Relaxed surfaces of ZrBeB (P63/mmc)

Miller indices refer to the conventional cell with roughly a = 3.4 Å, c = 6.9 Å. A slab's termination, or an adsorbate's site, needn't be the most stable one. Unless it was free, the lattice is the bulk crystal's, which may come from another functional.

A (10-12) slab (10 B, 10 Be and 10 Zr atoms), relaxed in r2SCAN:
30
Lattice="3.4122 0 0 0 9.143 0 0 0 24.7703" pbc="T T F"
Be 1.706 0.604 7.57
B 0 5.399 7.82
Zr 1.706 7.124 7.891
Zr 0 2.679 7.962
B 0 0.068 8.214
Be 1.706 4.629 8.259
B 1.706 3.276 9.711
Be 0 7.882 9.719
Zr 1.706 0.727 10.11
Zr 0 5.299 10.205
Be 0 2.68 10.507
B 1.706 7.271 10.494
B 0 1.43 11.994
Be 1.706 6.021 12.026
Zr 1.706 3.412 12.385
Zr 0 7.984 12.385
Be 1.706 0.804 12.744
B 0 5.394 12.777
Be 0 4.145 14.264
B 1.706 8.697 14.277
Zr 0 1.525 14.566
Zr 1.706 6.098 14.66
B 1.706 3.548 15.059
Be 0 8.085 15.051
Be 1.706 2.196 16.511
B 0 6.757 16.557
Zr 0 4.146 16.809
B 0 1.426 16.95
Zr 1.706 8.844 16.879
Be 1.706 6.22 17.201

A (0001) slab (4 B, 4 Be and 4 Zr atoms), relaxed in r2SCAN with the first 6 atoms held:
12
Lattice="3.4122 0 0 -1.7061 2.9551 0 0 0 27.2078" pbc="T T F"
Zr 0 0 10.988
Be 1.706 0.985 12.732
B 0 1.97 12.732
Zr 0 0 14.476
B 1.706 0.985 16.22
Be 0 1.97 16.22
Zr 0 0 7.578
B 1.706 0.985 9.2
Be 0 1.97 9.202
Zr 0 0 18.007
B 0 1.97 19.279
Be 1.706 0.985 19.668

A (10-13) slab (24 B, 24 Be and 24 Zr atoms), relaxed in r2SCAN:
72
Lattice="3.4122 0 0 0 22.5616 0 0 0 25.9644" pbc="T T F"
Be 0 2.537 7.748
Be 1.706 13.445 7.742
Zr 0 22.534 7.684
B 1.706 1.816 8.236
Zr 1.706 4.486 8.51
B 0 13.427 8.46
Zr 0 15.772 8.493
B 0 18.457 8.845
B 1.706 7.136 8.924
Be 1.706 17.633 9.103
Be 0 6.316 9.21
Be 0 11.583 9.277
Zr 1.706 20.183 9.284
Zr 0 8.841 9.368
Be 1.706 0.254 9.483
B 0 22.072 10.043
B 1.706 10.745 10.057
Zr 1.706 13.424 10.246
Zr 0 2.127 10.272
B 1.706 16.036 10.298
B 0 4.708 10.371
Be 1.706 3.97 11.013
Be 0 15.285 10.98
Zr 1.706 6.598 11.246
Zr 0 17.907 11.185
Be 1.706 9.222 11.315
Be 0 20.531 11.276
B 0 8.467 11.935
B 1.706 19.779 11.902
Zr 0 11.102 11.999
Zr 1.706 22.368 12.087
B 1.706 2.442 12.233
B 0 13.737 12.184
Be 0 1.668 12.842
Be 1.706 12.968 12.798
Zr 0 4.293 13
Zr 1.706 15.616 12.965
Be 1.706 18.24 13.122
Be 0 6.94 13.167
B 0 17.466 13.732
B 1.706 6.172 13.781
Zr 0 20.102 13.877
Zr 1.706 8.806 13.965
B 1.706 11.442 14.03
B 0 0.13 14.062
Be 0 10.687 14.649
Zr 0 13.31 14.718
Be 1.706 21.939 14.688
Zr 1.706 2.001 14.78
Be 1.706 4.623 14.984
Be 0 15.939 14.952
B 1.706 15.2 15.594
B 0 3.873 15.666
Zr 0 6.484 15.718
Zr 1.706 17.781 15.692
B 0 9.164 15.907
B 1.706 20.398 15.921
Be 0 19.654 16.481
Zr 1.706 11.067 16.597
Be 1.706 8.326 16.687
Zr 0 22.287 16.68
Be 1.706 13.592 16.754
Be 0 2.276 16.861
B 0 12.772 17.04
B 1.706 1.452 17.119
Zr 1.706 4.136 17.471
B 1.706 6.481 17.505
Zr 0 15.422 17.454
B 0 18.093 17.729
Be 0 6.463 18.223
Be 1.706 17.371 18.216
Zr 1.706 19.936 18.281

A (20-23) slab (18 B, 18 Be and 18 Zr atoms), relaxed in r2SCAN with the first 21 atoms held:
54
Lattice="3.4122 0 0 1.7061 16.5302 0 0 0 26.4316" pbc="T T F"
Be 1.706 6.831 11.241
Zr 3.412 8.832 11.345
Be 1.706 10.832 11.449
B 3.412 2.303 11.865
Zr 1.706 4.303 11.969
B 3.412 6.303 12.073
Be 3.412 14.304 12.488
Zr 1.706 16.304 12.592
Be 1.706 1.774 12.696
B 1.706 9.775 13.112
Zr 3.412 11.776 13.216
B 1.706 13.776 13.32
Be 3.412 5.247 13.735
Zr 1.706 7.247 13.839
Be 3.412 9.247 13.943
B 1.706 0.718 14.359
Zr 3.412 2.718 14.463
B 1.706 4.718 14.567
Be 1.706 12.719 14.982
Zr 3.412 14.72 15.086
Be 3.412 0.19 15.19
Be 1.706 0.899 7.586
Zr 3.412 2.866 7.797
B 3.412 0.436 8.317
Zr 3.412 14.85 8.261
B 1.706 13.132 8.407
Be 3.412 8.356 8.848
Zr 1.706 10.459 8.929
Be 3.412 12.426 8.949
B 1.706 3.848 9.332
Zr 3.412 5.836 9.565
B 1.706 7.894 9.552
Be 1.706 15.846 9.97
Zr 1.706 1.328 10.115
Be 3.412 3.348 10.231
B 3.412 11.297 10.59
Zr 1.706 13.353 10.783
B 3.412 15.333 10.812
B 3.412 8.191 15.607
Zr 1.706 10.184 15.639
B 3.412 12.253 15.848
Be 1.706 3.597 16.29
Zr 3.412 5.671 16.31
Be 1.706 7.683 16.439
B 3.412 2.811 16.814
B 1.706 15.593 16.873
Zr 1.706 1.15 16.95
Be 3.412 11.114 17.469
Zr 1.706 13.074 17.507
Be 3.412 15.134 17.593
B 1.706 10.431 18.009
B 1.706 6.646 18.101
Zr 3.412 8.693 18.166
Be 3.412 6.216 18.809

A (11-24) slab (18 B, 18 Be and 18 Zr atoms), relaxed in r2SCAN:
54
Lattice="5.9102 0 0 0 9.7589 0 0 0 24.7566" pbc="T T F"
Be 2.019 1.216 7.612
Zr 3.014 3.645 7.58
Be 3.891 6.096 7.612
Zr 2.896 8.524 7.58
B 3.85 1.423 7.729
B 2.06 6.302 7.729
Be 4.939 0.022 8.623
Be 0.971 4.902 8.623
B 1.013 0.031 8.733
Zr 5.863 2.437 8.736
B 4.897 4.91 8.733
Zr 0.048 7.317 8.736
B 1.963 3.693 9.878
Be 3.942 3.703 9.942
Be 1.968 8.583 9.942
B 3.947 8.573 9.878
Zr 2.962 1.265 10.012
Zr 2.948 6.145 10.012
Zr 5.905 0.089 11.139
Be 0.98 2.533 11.148
B 4.942 2.516 11.133
Zr 0.005 4.969 11.139
B 0.968 7.395 11.133
Be 4.93 7.413 11.148
B 1.97 1.354 12.378
Be 3.972 1.354 12.378
Zr 2.955 3.793 12.378
Be 1.938 6.233 12.378
B 3.94 6.233 12.378
Zr 2.955 8.673 12.378
Be 0.98 0.174 13.608
B 4.942 0.192 13.624
Zr 5.905 2.618 13.618
B 0.968 5.071 13.624
Be 4.93 5.054 13.608
Zr 0.005 7.498 13.618
Zr 2.962 1.442 14.745
Zr 2.948 6.322 14.745
Be 1.968 3.884 14.814
Be 3.942 8.763 14.814
B 3.947 3.894 14.878
B 1.963 8.773 14.878
Zr 5.863 0.27 16.02
B 1.013 2.677 16.024
Zr 0.048 5.149 16.02
B 4.897 7.556 16.024
Be 4.939 2.685 16.133
Be 0.971 7.565 16.133
B 3.85 1.285 17.027
B 2.06 6.164 17.027
Be 2.019 1.491 17.144
Be 3.891 6.371 17.144
Zr 2.896 3.942 17.177
Zr 3.014 8.822 17.177
